Relaxed structures from a DFT study of Sc on Ru's site at the prismatic ⟨a⟩ edge dislocation in Ru (P63/mmc)

They can include metastable forms and reference structures, such as a clean host or a free molecule. Learned potentials proposed many of the starting structures, and made any amorphous part.

The defect in the dipole's cell (Ru647Sc), relaxed in PBEsol with the first 420 atoms held:
648
Lattice="36.5623 0 0 1.2785 27.9945 0 0 0 8.4954" pbc="T T T"
Ru 24.765 1.202 0.001
Ru 27.54 1.221 0.001
Ru 21.99 1.262 0.001
Ru 30.333 1.317 0.001
Ru 19.19 1.385 0.001
Ru 33.139 1.44 0.001
Ru 16.396 1.511 0.001
Ru 13.59 1.647 0.001
Ru 35.95 1.571 0.001
Ru 2.203 1.706 0.001
Ru 5.069 1.844 0.001
Ru 10.767 1.772 0.001
Ru 7.897 1.909 0.001
Ru 26.142 3.534 0.001
Ru 20.654 3.629 0.001
Ru 23.401 3.554 0.001
Ru 28.887 3.576 0.001
Ru 17.89 3.741 0.001
Ru 31.65 3.666 0.001
Ru 34.426 3.784 0.001
Ru 0.657 3.914 0.001
Ru 15.121 3.865 0.001
Ru 12.313 3.998 0.001
Ru 3.474 4.056 0.001
Ru 9.509 4.143 0.001
Ru 6.395 4.243 0.001
Ru 22.066 5.915 0.001
Ru 24.777 5.869 0.001
Ru 27.488 5.876 0.001
Ru 30.207 5.932 0.001
Ru 19.352 6 0.001
Ru 32.933 6.026 0.001
Ru 16.627 6.112 0.001
Ru 35.669 6.143 0.001
Ru 13.882 6.231 0.001
Ru 1.887 6.271 0.001
Ru 4.671 6.44 0
Ru 8.126 6.424 0.002
Ru 11.076 6.373 0.001
Ru 20.774 8.295 0.001
Ru 18.115 8.397 0.001
Ru 34.137 8.417 0.001
Ru 15.479 8.521 0.001
Ru 36.764 8.554 0.001
Ru 2.775 8.739 0.001
Ru 12.884 8.674 0.001
Ru 5.314 8.927 0
Ru 10.343 8.872 0.001
Ru 7.816 8.973 0
Ru 16.89 10.828 0.001
Ru 1.378 11.002 0.001
Ru 14.286 10.968 0.001
Ru 11.699 11.111 0
Ru 3.963 11.15 0
Ru 9.12 11.232 0
Ru 6.54 11.268 0
Ru 15.657 13.281 0.001
Ru 2.6 13.446 0.001
Ru 13.059 13.422 0.001
Ru 10.453 13.534 0
Ru 5.211 13.555 0
Ru 7.834 13.588 0
Ru 14.404 15.726 0.001
Ru 3.868 15.844 0.001
Ru 11.784 15.834 0.001
Ru 6.508 15.903 0
Ru 9.151 15.898 0
Ru 15.769 18.034 0.001
Ru 2.503 18.141 0.001
Ru 13.133 18.141 0.001
Ru 5.159 18.216 0.001
Ru 7.822 18.243 0
Ru 10.483 18.217 0.001
Ru 17.189 20.329 0.001
Ru 1.092 20.422 0.001
Ru 14.523 20.439 0.001
Ru 3.776 20.514 0.001
Ru 11.845 20.524 0.001
Ru 6.469 20.566 0.001
Ru 9.158 20.57 0.001
Ru 15.982 22.708 0.001
Ru 2.343 22.786 0.001
Ru 13.249 22.813 0.001
Ru 5.077 22.868 0.001
Ru 7.804 22.904 0.001
Ru 10.526 22.884 0.001
Ru 20.261 24.809 0.001
Ru 17.467 24.945 0.001
Ru 34.643 24.894 0.001
Ru 37.432 25.022 0.001
Ru 3.651 25.136 0.001
Ru 14.694 25.067 0.001
Ru 6.417 25.216 0.001
Ru 9.171 25.229 0.001
Ru 11.925 25.176 0.001
Ru 21.782 27.03 0.001
Ru 30.282 26.962 0.001
Ru 33.114 27.098 0.001
Ru 18.981 27.157 0.001
Ru 35.924 27.229 0.001
Ru 16.175 27.292 0.001
Ru 2.173 27.36 0.001
Ru 13.38 27.418 0.001
Ru 4.981 27.483 0.001
Ru 10.567 27.534 0.001
Ru 7.786 27.562 0.001
Ru 26.152 0.435 2.125
Ru 23.372 0.461 2.125
Ru 28.958 0.516 2.125
Ru 20.559 0.578 2.125
Ru 31.766 0.639 2.125
Ru 17.763 0.703 2.125
Ru 14.957 0.839 2.125
Ru 34.579 0.771 2.125
Ru 0.827 0.902 2.125
Ru 3.659 1.037 2.125
Ru 12.157 0.965 2.125
Ru 6.496 1.134 2.125
Ru 9.307 1.102 2.125
Ru 22.014 2.82 2.125
Ru 24.768 2.768 2.125
Ru 27.522 2.782 2.125
Ru 19.245 2.928 2.125
Ru 30.288 2.863 2.125
Ru 16.472 3.05 2.125
Ru 33.07 2.978 2.125
Ru 35.86 3.106 2.125
Ru 2.108 3.243 2.125
Ru 13.678 3.187 2.125
Ru 10.872 3.315 2.124
Ru 4.968 3.399 2.125
Ru 7.934 3.515 2.124
Ru 23.413 5.112 2.125
Ru 26.134 5.093 2.125
Ru 28.861 5.13 2.125
Ru 20.689 5.183 2.125
Ru 31.595 5.213 2.125
Ru 17.957 5.288 2.125
Ru 34.339 5.323 2.125
Ru 0.541 5.446 2.125
Ru 15.217 5.404 2.125
Ru 12.43 5.527 2.125
Ru 3.346 5.568 2.125
Ru 6.318 5.638 2.125
Ru 9.603 5.611 2.124
Ru 19.414 7.556 2.125
Ru 16.748 7.666 2.125
Ru 35.508 7.695 2.125
Ru 1.57 7.84 2.125
Ru 14.112 7.795 2.125
Ru 4.108 8.04 2.125
Ru 6.596 8.019 2.122
Ru 11.534 7.96 2.124
Ru 9.025 8.075 2.125
Ru 18.169 9.961 2.125
Ru 15.552 10.085 2.125
Ru 36.681 10.11 2.125
Ru 12.957 10.219 2.124
Ru 2.706 10.267 2.124
Ru 5.28 10.43 2.124
Ru 10.38 10.374 2.124
Ru 7.823 10.495 2.124
Ru 16.926 12.399 2.125
Ru 14.328 12.541 2.125
Ru 1.331 12.571 2.125
Ru 3.927 12.704 2.124
Ru 11.735 12.678 2.124
Ru 6.529 12.803 2.124
Ru 9.135 12.777 2.124
Ru 15.679 14.852 2.125
Ru 2.579 14.997 2.124
Ru 13.073 14.981 2.124
Ru 5.198 15.096 2.124
Ru 7.83 15.126 2.124
Ru 10.457 15.081 2.124
Ru 14.427 17.294 2.125
Ru 3.847 17.399 2.124
Ru 11.796 17.395 2.124
Ru 6.497 17.454 2.124
Ru 9.149 17.451 2.124
Ru 15.822 19.598 2.125
Ru 2.46 19.695 2.125
Ru 13.163 19.7 2.124
Ru 5.136 19.769 2.124
Ru 7.815 19.795 2.124
Ru 10.493 19.772 2.124
Ru 17.312 21.883 2.125
Ru 1.005 21.973 2.125
Ru 14.585 21.995 2.125
Ru 3.73 22.066 2.125
Ru 6.45 22.121 2.124
Ru 9.16 22.127 2.124
Ru 11.872 22.081 2.124
Ru 18.818 24.131 2.125
Ru 36.076 24.216 2.125
Ru 2.289 24.333 2.125
Ru 16.049 24.255 2.125
Ru 5.052 24.422 2.124
Ru 10.537 24.442 2.125
Ru 13.284 24.367 2.125
Ru 7.796 24.463 2.124
Ru 20.35 26.348 2.125
Ru 34.553 26.429 2.125
Ru 17.544 26.485 2.125
Ru 14.748 26.611 2.125
Ru 37.363 26.559 2.125
Ru 3.606 26.682 2.125
Ru 11.949 26.733 2.125
Ru 6.4 26.777 2.125
Ru 9.174 26.795 2.124
Ru 24.765 1.202 4.249
Ru 27.54 1.221 4.249
Ru 21.99 1.262 4.249
Ru 30.333 1.317 4.249
Ru 19.19 1.385 4.249
Ru 33.139 1.44 4.249
Ru 16.396 1.511 4.249
Ru 13.59 1.647 4.249
Ru 35.95 1.571 4.249
Ru 2.203 1.706 4.249
Ru 5.069 1.844 4.248
Ru 10.767 1.772 4.249
Ru 7.897 1.909 4.248
Ru 26.142 3.534 4.249
Ru 20.654 3.629 4.249
Ru 23.401 3.554 4.249
Ru 28.887 3.576 4.249
Ru 17.89 3.741 4.249
Ru 31.65 3.666 4.249
Ru 34.426 3.784 4.249
Ru 0.657 3.914 4.249
Ru 15.121 3.864 4.249
Ru 12.313 3.998 4.249
Ru 3.474 4.056 4.248
Ru 9.509 4.143 4.249
Ru 6.395 4.243 4.249
Ru 22.066 5.915 4.249
Ru 24.777 5.869 4.249
Ru 27.488 5.876 4.249
Ru 30.207 5.932 4.249
Ru 19.352 6 4.249
Ru 32.933 6.026 4.249
Ru 16.627 6.112 4.249
Ru 35.669 6.143 4.249
Ru 13.882 6.231 4.248
Ru 1.887 6.271 4.248
Ru 4.671 6.439 4.248
Ru 8.126 6.424 4.25
Ru 11.076 6.373 4.249
Ru 20.774 8.295 4.249
Ru 18.115 8.397 4.249
Ru 34.137 8.417 4.249
Ru 15.479 8.521 4.249
Ru 36.764 8.554 4.249
Ru 2.775 8.739 4.248
Ru 12.884 8.674 4.248
Ru 5.314 8.927 4.248
Ru 10.343 8.872 4.249
Ru 7.816 8.973 4.247
Ru 16.89 10.828 4.249
Ru 1.378 11.002 4.248
Ru 14.286 10.968 4.249
Ru 11.699 11.111 4.248
Ru 3.963 11.15 4.248
Ru 9.12 11.232 4.248
Ru 6.54 11.268 4.248
Ru 15.657 13.281 4.249
Ru 2.6 13.446 4.248
Ru 13.059 13.422 4.248
Ru 10.453 13.534 4.248
Ru 5.211 13.555 4.248
Ru 7.834 13.588 4.248
Ru 14.404 15.726 4.248
Ru 3.868 15.844 4.248
Ru 11.784 15.834 4.248
Ru 6.508 15.903 4.248
Ru 9.151 15.898 4.248
Ru 15.769 18.034 4.249
Ru 2.503 18.141 4.248
Ru 13.133 18.141 4.248
Ru 5.159 18.216 4.248
Ru 7.822 18.243 4.248
Ru 10.483 18.217 4.248
Ru 17.189 20.329 4.249
Ru 1.092 20.422 4.249
Ru 14.523 20.439 4.248
Ru 3.776 20.514 4.248
Ru 11.845 20.524 4.248
Ru 6.469 20.566 4.248
Ru 9.158 20.57 4.248
Ru 15.982 22.708 4.249
Ru 2.343 22.786 4.249
Ru 13.249 22.813 4.248
Ru 5.077 22.868 4.248
Ru 7.804 22.904 4.248
Ru 10.526 22.884 4.248
Ru 20.261 24.809 4.249
Ru 17.467 24.945 4.249
Ru 34.643 24.894 4.249
Ru 37.432 25.022 4.249
Ru 3.651 25.136 4.249
Ru 14.694 25.067 4.249
Ru 6.417 25.216 4.248
Ru 9.171 25.229 4.248
Ru 11.925 25.176 4.248
Ru 21.782 27.03 4.249
Ru 30.282 26.962 4.249
Ru 33.114 27.098 4.249
Ru 18.981 27.157 4.249
Ru 35.924 27.229 4.249
Ru 16.175 27.292 4.249
Ru 2.173 27.36 4.249
Ru 13.38 27.418 4.249
Ru 4.981 27.483 4.249
Ru 10.567 27.534 4.248
Ru 7.786 27.562 4.248
Ru 26.152 0.435 6.373
Ru 23.372 0.461 6.373
Ru 28.958 0.516 6.373
Ru 20.559 0.578 6.373
Ru 31.766 0.639 6.373
Ru 17.763 0.703 6.373
Ru 14.957 0.839 6.372
Ru 34.579 0.771 6.373
Ru 0.827 0.902 6.372
Ru 3.659 1.037 6.372
Ru 12.157 0.965 6.373
Ru 6.496 1.134 6.372
Ru 9.307 1.102 6.372
Ru 22.014 2.82 6.373
Ru 24.768 2.768 6.373
Ru 27.522 2.782 6.373
Ru 19.245 2.928 6.373
Ru 30.288 2.863 6.373
Ru 16.472 3.05 6.373
Ru 33.07 2.978 6.373
Ru 35.86 3.106 6.372
Ru 2.108 3.243 6.372
Ru 13.678 3.187 6.373
Ru 10.872 3.315 6.372
Ru 4.968 3.399 6.372
Ru 7.934 3.515 6.372
Ru 23.413 5.112 6.373
Ru 26.134 5.093 6.373
Ru 28.861 5.13 6.373
Ru 20.689 5.183 6.373
Ru 31.595 5.213 6.373
Ru 17.957 5.288 6.373
Ru 34.339 5.323 6.372
Ru 0.541 5.446 6.372
Ru 15.217 5.404 6.373
Ru 12.43 5.527 6.373
Ru 3.346 5.568 6.373
Ru 6.318 5.638 6.373
Ru 9.602 5.611 6.372
Ru 19.414 7.556 6.373
Ru 16.748 7.666 6.373
Ru 35.508 7.695 6.373
Ru 1.57 7.84 6.373
Ru 14.112 7.795 6.372
Ru 4.108 8.04 6.372
Ru 6.596 8.019 6.37
Ru 11.534 7.96 6.372
Ru 9.025 8.075 6.372
Ru 18.169 9.961 6.373
Ru 15.552 10.085 6.372
Ru 36.681 10.11 6.372
Ru 12.957 10.219 6.372
Ru 2.706 10.267 6.372
Ru 5.28 10.43 6.371
Ru 10.38 10.374 6.372
Ru 7.823 10.495 6.371
Ru 16.926 12.399 6.372
Ru 14.328 12.541 6.372
Ru 1.331 12.571 6.372
Ru 3.927 12.704 6.372
Ru 11.735 12.678 6.372
Ru 6.529 12.803 6.371
Ru 9.135 12.777 6.371
Ru 15.679 14.852 6.372
Ru 2.579 14.997 6.372
Ru 13.073 14.981 6.372
Ru 5.198 15.096 6.371
Ru 7.83 15.126 6.372
Ru 10.457 15.081 6.371
Ru 14.427 17.294 6.372
Ru 3.847 17.399 6.372
Ru 11.796 17.395 6.372
Ru 6.497 17.454 6.372
Ru 9.149 17.451 6.372
Ru 15.822 19.598 6.372
Ru 2.46 19.695 6.372
Ru 13.163 19.7 6.372
Ru 5.136 19.769 6.372
Ru 7.815 19.795 6.372
Ru 10.493 19.772 6.372
Ru 17.312 21.883 6.372
Ru 1.005 21.973 6.372
Ru 14.585 21.995 6.372
Ru 3.73 22.066 6.372
Ru 6.45 22.121 6.372
Ru 9.16 22.127 6.372
Ru 11.872 22.081 6.372
Ru 18.818 24.131 6.372
Ru 36.076 24.216 6.373
Ru 2.289 24.333 6.372
Ru 16.049 24.255 6.372
Ru 5.052 24.422 6.372
Ru 10.537 24.442 6.372
Ru 13.284 24.367 6.372
Ru 7.796 24.463 6.372
Ru 20.35 26.348 6.372
Ru 34.553 26.429 6.373
Ru 17.544 26.485 6.372
Ru 14.748 26.611 6.372
Ru 37.363 26.559 6.372
Ru 3.606 26.682 6.372
Ru 11.949 26.733 6.372
Ru 6.4 26.777 6.372
Ru 9.174 26.795 6.372
Ru 23.444 8.223 0.002
Ru 26.122 8.197 0
Ru 28.802 8.225 0
Ru 31.478 8.303 0.002
Ru 24.785 10.537 0.001
Ru 27.44 10.538 0.002
Ru 22.142 10.6 0.001
Ru 30.091 10.592 0.002
Ru 19.509 10.701 0.001
Ru 32.725 10.706 0.001
Ru 35.343 10.842 0.001
Ru 23.478 12.914 0.001
Ru 20.864 13.015 0.002
Ru 31.356 13.004 0.002
Ru 18.256 13.143 0.001
Ru 33.963 13.141 0.002
Ru 36.562 13.297 0.001
Ru 24.811 15.226 0.006
Ru 22.201 15.317 0
Ru 29.996 15.304 0.007
Ru 32.603 15.43 0.001
Ru 19.609 15.453 0.001
Ru 17.01 15.595 0.002
Ru 35.199 15.591 0
Ru 1.246 15.732 0.001
Ru 23.55 17.623 0.002
Ru 31.235 17.738 0.001
Ru 20.975 17.776 0.001
Ru 18.385 17.909 0.002
Ru 33.82 17.892 0.001
Ru 36.43 18.024 0.002
Ru 24.903 19.94 0.014
Ru 22.395 20.032 0
Ru 29.832 19.973 0.007
Ru 19.822 20.2 0.001
Ru 32.369 20.163 0.001
Ru 34.994 20.305 0.001
Ru 24.334 22.397 0.001
Ru 27.645 22.352 0.007
Ru 30.601 22.44 0.001
Ru 21.508 22.469 0
Ru 18.721 22.591 0.001
Ru 33.403 22.555 0
Ru 36.164 22.677 0.001
Ru 26.017 24.476 0.001
Ru 28.973 24.604 0.001
Ru 23.062 24.683 0.001
Ru 31.836 24.759 0.002
Ru 24.634 26.891 0.001
Ru 27.443 26.864 0.001
Ru 24.78 7.426 2.125
Ru 27.47 7.429 2.125
Ru 22.09 7.469 2.125
Ru 30.161 7.484 2.125
Ru 32.848 7.574 2.125
Ru 26.113 9.745 2.125
Ru 23.453 9.779 2.125
Ru 28.78 9.773 2.125
Ru 20.804 9.854 2.125
Ru 31.433 9.859 2.125
Ru 34.069 9.974 2.125
Ru 24.788 12.091 2.126
Ru 27.43 12.088 2.125
Ru 30.066 12.148 2.125
Ru 22.15 12.159 2.125
Ru 19.533 12.269 2.125
Ru 32.691 12.266 2.125
Ru 35.298 12.41 2.125
Ru 26.077 14.365 2.126
Ru 28.746 14.401 2.126
Ru 23.483 14.465 2.125
Ru 20.874 14.571 2.125
Ru 31.333 14.561 2.125
Ru 18.279 14.714 2.125
Ru 33.938 14.702 2.125
Ru 36.533 14.86 2.125
Sc 27.403 16.685 2.126
Ru 24.798 16.762 2.125
Ru 22.24 16.884 2.125
Ru 29.995 16.859 2.126
Ru 19.653 17.026 2.125
Ru 32.556 17.001 2.125
Ru 17.044 17.166 2.125
Ru 35.152 17.157 2.125
Ru 1.214 17.294 2.125
Ru 23.589 19.118 2.125
Ru 26.132 19.075 2.126
Ru 28.598 19.122 2.126
Ru 21.05 19.322 2.125
Ru 31.163 19.261 2.125
Ru 33.735 19.45 2.125
Ru 18.457 19.473 2.125
Ru 36.362 19.582 2.125
Ru 22.864 21.621 2.125
Ru 25.825 21.609 2.122
Ru 29.289 21.573 2.125
Ru 32.06 21.735 2.125
Ru 20.056 21.765 2.125
Ru 34.835 21.857 2.125
Ru 27.561 23.758 2.125
Ru 24.423 23.862 2.124
Ru 21.627 23.996 2.125
Ru 30.466 23.952 2.125
Ru 33.286 24.086 2.125
Ru 26.045 26.086 2.125
Ru 23.171 26.225 2.125
Ru 28.871 26.158 2.125
Ru 31.741 26.297 2.125
Ru 23.444 8.223 4.249
Ru 31.478 8.303 4.248
Ru 24.785 10.537 4.249
Ru 27.44 10.538 4.249
Ru 22.142 10.601 4.25
Ru 30.091 10.592 4.249
Ru 19.509 10.701 4.249
Ru 32.725 10.706 4.25
Ru 35.343 10.842 4.248
Ru 23.478 12.914 4.25
Ru 20.864 13.015 4.249
Ru 31.356 13.004 4.249
Ru 18.256 13.143 4.249
Ru 33.963 13.141 4.248
Ru 36.562 13.297 4.249
Ru 24.812 15.226 4.245
Ru 29.996 15.304 4.243
Ru 32.603 15.429 4.25
Ru 19.609 15.453 4.25
Ru 17.01 15.595 4.248
Ru 35.199 15.591 4.25
Ru 1.246 15.732 4.248
Ru 23.551 17.623 4.248
Ru 31.235 17.738 4.25
Ru 20.975 17.776 4.25
Ru 18.385 17.909 4.248
Ru 33.82 17.892 4.249
Ru 36.43 18.024 4.248
Ru 24.903 19.94 4.237
Ru 29.832 19.973 4.242
Ru 19.822 20.2 4.249
Ru 32.37 20.163 4.249
Ru 34.994 20.305 4.249
Ru 24.335 22.397 4.249
Ru 27.644 22.352 4.242
Ru 30.601 22.441 4.249
Ru 21.509 22.469 4.249
Ru 18.721 22.591 4.249
Ru 33.403 22.555 4.25
Ru 36.163 22.677 4.249
Ru 26.017 24.476 4.25
Ru 28.973 24.604 4.249
Ru 23.062 24.683 4.25
Ru 31.836 24.759 4.248
Ru 24.634 26.892 4.249
Ru 27.443 26.864 4.249
Ru 26.122 8.197 4.25
Ru 28.802 8.225 4.25
Ru 26.104 12.859 4.254
Ru 28.74 12.891 4.254
Ru 27.403 15.168 4.301
Ru 22.201 15.317 4.25
Ru 26.105 17.522 4.29
Ru 28.661 17.597 4.293
Ru 22.396 20.032 4.251
Ru 27.336 19.969 4.285
Ru 24.778 7.425 6.373
Ru 27.47 7.429 6.373
Ru 22.091 7.47 6.373
Ru 30.163 7.483 6.373
Ru 32.847 7.575 6.373
Ru 23.451 9.776 6.373
Ru 26.114 9.751 6.373
Ru 28.779 9.778 6.373
Ru 20.803 9.854 6.373
Ru 31.435 9.855 6.373
Ru 34.07 9.974 6.373
Ru 24.781 12.091 6.373
Ru 27.429 12.087 6.373
Ru 30.073 12.148 6.373
Ru 22.151 12.161 6.373
Ru 19.532 12.268 6.373
Ru 32.691 12.268 6.373
Ru 35.299 12.409 6.373
Ru 26.084 14.398 6.373
Ru 28.743 14.435 6.374
Ru 23.482 14.46 6.373
Ru 20.875 14.571 6.373
Ru 31.335 14.554 6.373
Ru 18.278 14.713 6.373
Ru 33.936 14.703 6.373
Ru 36.535 14.859 6.373
Ru 27.394 16.736 6.373
Ru 24.803 16.753 6.373
Ru 29.984 16.843 6.374
Ru 22.232 16.883 6.373
Ru 19.648 17.026 6.373
Ru 32.563 16.997 6.373
Ru 17.045 17.166 6.373
Ru 35.157 17.158 6.373
Ru 1.213 17.294 6.372
Ru 26.108 19.04 6.374
Ru 23.589 19.122 6.373
Ru 28.628 19.09 6.374
Ru 21.049 19.318 6.373
Ru 31.165 19.262 6.373
Ru 33.736 19.446 6.373
Ru 18.456 19.472 6.373
Ru 36.364 19.581 6.373
Ru 22.865 21.62 6.372
Ru 25.819 21.587 6.372
Ru 29.276 21.567 6.373
Ru 32.055 21.731 6.373
Ru 20.056 21.765 6.373
Ru 34.835 21.857 6.373
Ru 27.56 23.75 6.372
Ru 24.427 23.857 6.372
Ru 30.468 23.95 6.373
Ru 21.625 23.996 6.372
Ru 33.285 24.087 6.373
Ru 26.045 26.084 6.373
Ru 23.171 26.225 6.373
Ru 28.87 26.156 6.373
Ru 31.74 26.295 6.373
Ru 27.403 15.168 8.445
Ru 26.104 12.859 8.493
Ru 28.74 12.892 8.493
Ru 26.105 17.521 8.458
Ru 28.661 17.598 8.454
Ru 27.336 19.969 8.465
